Relaxed structures from a DFT study of these cases:
- Pt in place of one Si atom in the top plane of the Co/Si-terminated CoSi(100) surface
- Pt in place of one Si atom 0.6 Å below the Co/Si-terminated CoSi(100) surface
- Pt in place of one Si atom 3.0 Å below the Co/Si-terminated CoSi(100) surface
- Pt in place of one Si atom 4.4 Å below the Co/Si-terminated CoSi(100) surface

They can include metastable forms, forms that only their symmetry keeps from distorting, and reference structures, such as a clean host or a free molecule. Many lattices were held, and may come from another functional. Learned potentials proposed many of the starting structures, and made any amorphous part.

A slab (40 Co, 1 Pt and 39 Si atoms), relaxed in rev-vdW-DF2 with the first 24 atoms held:
80
Lattice="8.833 0 0 0 8.833 0 0 0 23.3" pbc="T T F"
Co 3.776 1.568 5.5
Co 8.193 1.568 5.5
Co 3.776 5.985 5.5
Co 8.193 5.985 5.5
Si 2.903 3.722 5.555
Si 7.319 3.722 5.555
Si 2.903 8.139 5.555
Si 7.319 8.139 5.555
Si 1.514 1.514 6.374
Si 5.93 1.514 6.374
Co 0.64 3.776 6.428
Co 5.056 3.776 6.428
Si 1.514 5.93 6.374
Si 5.93 5.93 6.374
Co 0.64 8.193 6.428
Co 5.056 8.193 6.428
Co 2.848 2.848 7.708
Co 7.265 2.848 7.708
Co 2.848 7.265 7.708
Co 7.265 7.265 7.708
Si 3.722 0.695 7.763
Si 8.139 0.695 7.763
Si 3.722 5.111 7.763
Si 8.139 5.111 7.763
Co 1.576 0.631 8.635
Co 5.992 0.633 8.632
Si 0.688 2.892 8.567
Si 5.104 2.893 8.565
Co 1.574 5.046 8.631
Co 5.993 5.048 8.632
Si 0.688 7.309 8.565
Si 5.104 7.308 8.564
Co 3.778 1.554 9.924
Co 8.195 1.556 9.921
Co 3.776 5.968 9.921
Co 8.196 5.972 9.921
Si 2.9 3.708 9.976
Si 7.323 3.71 9.97
Si 2.903 8.122 9.969
Si 7.32 8.126 9.972
Si 1.513 1.506 10.79
Si 5.93 1.503 10.787
Co 0.639 3.754 10.846
Co 5.059 3.765 10.826
Si 1.514 5.911 10.785
Si 5.927 5.922 10.783
Co 0.64 8.174 10.839
Co 5.058 8.172 10.825
Co 2.842 2.839 12.128
Co 7.258 2.842 12.121
Co 7.25 7.25 12.121
Co 2.833 7.253 12.12
Si 3.719 0.661 12.186
Si 8.138 0.684 12.189
Si 3.72 5.088 12.202
Si 8.136 5.08 12.191
Co 1.544 0.625 12.987
Co 6.005 0.628 13.002
Si 0.721 2.859 13.05
Si 5.123 2.918 12.986
Co 1.574 5.053 13.011
Co 5.978 5.076 13.014
Si 0.681 7.288 12.985
Si 5.087 7.312 12.998
Co 8.117 1.54 14.328
Co 3.872 1.572 14.262
Co 3.689 5.992 14.329
Co 8.126 5.964 14.308
Si 7.3 3.732 14.507
Si 7.268 8.114 14.536
Si 2.89 3.707 14.582
Si 2.863 8.201 14.568
Co 0.637 3.812 15.118
Co 5.11 3.798 15.127
Co 0.614 8.167 15.077
Co 5.078 8.204 15.105
Si 5.947 1.581 15.166
Si 1.452 6.006 15.155
Si 5.858 6.008 15.173
Pt 1.647 1.586 15.398

A slab (40 Co, 1 Pt and 39 Si atoms), relaxed in rev-vdW-DF2 with the first 24 atoms held:
80
Lattice="8.833 0 0 0 8.833 0 0 0 23.3" pbc="T T F"
Co 3.776 1.568 5.5
Co 8.193 1.568 5.5
Co 3.776 5.985 5.5
Co 8.193 5.985 5.5
Si 2.903 3.722 5.555
Si 7.319 3.722 5.555
Si 2.903 8.139 5.555
Si 7.319 8.139 5.555
Si 1.514 1.514 6.374
Si 5.93 1.514 6.374
Co 0.64 3.776 6.428
Co 5.056 3.776 6.428
Si 1.514 5.93 6.374
Si 5.93 5.93 6.374
Co 0.64 8.193 6.428
Co 5.056 8.193 6.428
Co 2.848 2.848 7.708
Co 7.265 2.848 7.708
Co 2.848 7.265 7.708
Co 7.265 7.265 7.708
Si 3.722 0.695 7.763
Si 8.139 0.695 7.763
Si 3.722 5.111 7.763
Si 8.139 5.111 7.763
Co 1.578 0.634 8.634
Co 5.992 0.633 8.634
Si 0.688 2.893 8.565
Si 5.105 2.894 8.568
Co 1.577 5.048 8.633
Co 5.99 5.044 8.635
Si 0.689 7.31 8.562
Si 5.105 7.307 8.564
Co 3.787 1.557 9.923
Co 8.193 1.557 9.921
Co 3.783 5.968 9.923
Co 8.19 5.969 9.913
Si 2.907 3.712 9.975
Si 7.316 3.707 9.981
Si 2.907 8.126 9.968
Si 7.321 8.126 9.965
Si 1.515 1.503 10.789
Si 5.93 1.502 10.795
Co 0.64 3.745 10.832
Si 1.507 5.926 10.781
Si 5.931 5.914 10.791
Co 0.644 8.181 10.821
Co 5.061 8.175 10.826
Co 5.057 3.76 10.855
Co 2.851 2.83 12.107
Co 7.246 2.829 12.138
Co 2.852 7.263 12.108
Co 7.263 7.259 12.109
Si 3.742 0.668 12.202
Si 8.149 0.673 12.181
Si 3.712 5.081 12.216
Si 8.138 5.096 12.174
Co 1.592 0.635 13.01
Co 6.006 0.635 13.023
Si 0.719 2.906 13.024
Co 6.006 5.042 13.019
Co 1.517 5.102 12.957
Si 0.702 7.315 12.985
Si 5.134 7.305 12.987
Si 5.08 2.887 13.06
Co 8.179 1.52 14.295
Co 3.798 6.021 14.302
Co 8.176 5.995 14.297
Co 3.8 1.409 14.363
Si 7.309 3.701 14.491
Si 2.922 8.11 14.549
Si 7.353 8.137 14.538
Pt 2.883 3.692 14.65
Co 0.533 3.779 15.147
Si 1.529 5.945 15.134
Co 0.73 8.182 15.116
Co 5.15 8.17 15.112
Si 5.964 1.532 15.205
Si 1.512 1.587 15.172
Co 5.228 3.776 15.197
Si 5.968 6.013 15.174

A slab (40 Co, 1 Pt and 39 Si atoms), relaxed in rev-vdW-DF2 with the first 24 atoms held:
80
Lattice="8.833 0 0 0 8.833 0 0 0 23.3" pbc="T T F"
Co 3.776 1.568 5.5
Co 8.193 1.568 5.5
Co 3.776 5.985 5.5
Co 8.193 5.985 5.5
Si 2.903 3.722 5.555
Si 7.319 3.722 5.555
Si 2.903 8.139 5.555
Si 7.319 8.139 5.555
Si 1.514 1.514 6.374
Si 5.93 1.514 6.374
Co 0.64 3.776 6.428
Co 5.056 3.776 6.428
Si 1.514 5.93 6.374
Si 5.93 5.93 6.374
Co 0.64 8.193 6.428
Co 5.056 8.193 6.428
Co 2.848 2.848 7.708
Co 7.265 2.848 7.708
Co 2.848 7.265 7.708
Co 7.265 7.265 7.708
Si 3.722 0.695 7.763
Si 8.139 0.695 7.763
Si 3.722 5.111 7.763
Si 8.139 5.111 7.763
Co 6.006 0.65 8.623
Si 0.69 2.893 8.581
Si 5.12 2.904 8.563
Co 1.572 5.048 8.627
Co 5.993 5.039 8.628
Si 0.694 7.32 8.576
Si 5.109 7.301 8.556
Co 1.584 0.63 8.658
Co 3.776 1.61 9.823
Co 8.21 1.568 9.936
Co 3.749 5.965 9.911
Co 8.184 5.972 9.913
Si 2.871 3.716 10.009
Si 7.296 3.699 9.986
Si 7.328 8.13 9.967
Si 2.929 8.165 10.053
Co 5.148 8.093 10.716
Si 5.852 1.472 10.831
Si 1.477 5.921 10.772
Si 5.917 5.918 10.777
Si 1.571 1.519 10.863
Co 0.609 3.784 10.858
Co 5.026 3.769 10.854
Co 0.628 8.201 10.851
Co 7.184 2.865 12.138
Co 2.735 7.161 12.133
Co 7.225 7.266 12.141
Pt 3.702 0.694 12.248
Si 8.125 0.725 12.192
Si 3.695 5.11 12.222
Si 8.085 5.119 12.2
Co 2.736 3.022 12.25
Si 4.997 2.847 13.03
Co 5.936 5.086 13.024
Si 0.63 7.368 13.034
Si 5.04 7.424 12.96
Co 6.106 0.681 13.098
Co 1.367 0.767 13.115
Si 0.589 2.968 13.058
Co 1.495 5.116 13.073
Co 8.082 6.032 14.32
Co 3.668 6.064 14.314
Co 8.056 1.653 14.387
Si 2.844 8.257 14.447
Co 3.575 1.697 14.587
Si 7.22 3.805 14.57
Si 2.793 3.853 14.646
Si 7.265 8.182 14.576
Co 5.012 3.868 15.117
Si 5.826 6.081 15.14
Co 5.033 8.279 15.105
Si 5.806 1.675 15.206
Co 0.567 3.879 15.175
Si 1.416 6.078 15.205
Co 0.618 8.261 15.167
Si 1.344 1.684 15.271

A slab (40 Co, 1 Pt and 39 Si atoms), relaxed in rev-vdW-DF2 with the first 24 atoms held:
80
Lattice="8.833 0 0 0 8.833 0 0 0 23.3" pbc="T T F"
Co 3.776 1.568 5.5
Co 8.193 1.568 5.5
Co 3.776 5.985 5.5
Co 8.193 5.985 5.5
Si 2.903 3.722 5.555
Si 7.319 3.722 5.555
Si 2.903 8.139 5.555
Si 7.319 8.139 5.555
Si 1.514 1.514 6.374
Si 5.93 1.514 6.374
Co 0.64 3.776 6.428
Co 5.056 3.776 6.428
Si 1.514 5.93 6.374
Si 5.93 5.93 6.374
Co 0.64 8.193 6.428
Co 5.056 8.193 6.428
Co 2.848 2.848 7.708
Co 7.265 2.848 7.708
Co 2.848 7.265 7.708
Co 7.265 7.265 7.708
Si 3.722 0.695 7.763
Si 8.139 0.695 7.763
Si 3.722 5.111 7.763
Si 8.139 5.111 7.763
Co 5.965 0.589 8.492
Co 1.573 0.616 8.615
Si 0.71 2.939 8.565
Si 5.126 2.857 8.647
Co 1.574 5.081 8.642
Si 0.674 7.325 8.576
Si 5.111 7.291 8.561
Co 6.013 5.032 8.652
Co 3.623 1.552 9.885
Co 8.337 1.597 9.876
Co 3.757 5.991 9.906
Co 8.19 6.024 9.935
Si 2.903 3.741 9.984
Si 2.881 8.135 9.992
Si 7.279 8.232 10.012
Si 7.304 3.67 10.053
Si 1.535 1.538 10.825
Pt 5.961 1.559 10.822
Si 1.511 5.968 10.81
Si 5.966 5.963 10.802
Co 5.022 8.052 10.817
Co 0.665 3.82 10.853
Co 5.014 3.929 10.882
Co 0.627 8.225 10.873
Si 3.837 0.734 12.157
Si 8.114 0.777 12.213
Co 2.876 2.889 12.157
Si 8.191 5.174 12.243
Co 2.856 7.293 12.155
Co 7.283 7.307 12.168
Co 7.411 3.018 12.316
Si 3.744 5.156 12.251
Co 1.649 0.704 13.036
Si 5.198 2.923 12.982
Si 0.714 7.394 13.044
Si 5.131 7.361 13.045
Si 0.755 2.964 13.054
Co 1.613 5.141 13.064
Co 6.026 5.141 13.078
Co 6.056 0.633 13.213
Co 3.798 1.619 14.312
Co 8.213 1.614 14.392
Co 3.769 6.034 14.366
Co 8.193 6.057 14.377
Si 2.958 3.778 14.54
Si 7.382 3.803 14.59
Si 2.947 8.212 14.553
Si 7.37 8.211 14.646
Co 5.146 3.838 15.138
Si 1.547 1.653 15.194
Co 0.758 3.862 15.173
Si 1.524 6.082 15.209
Si 5.93 6.059 15.222
Co 5.121 8.25 15.193
Co 0.744 8.28 15.159
Si 5.936 1.66 15.26
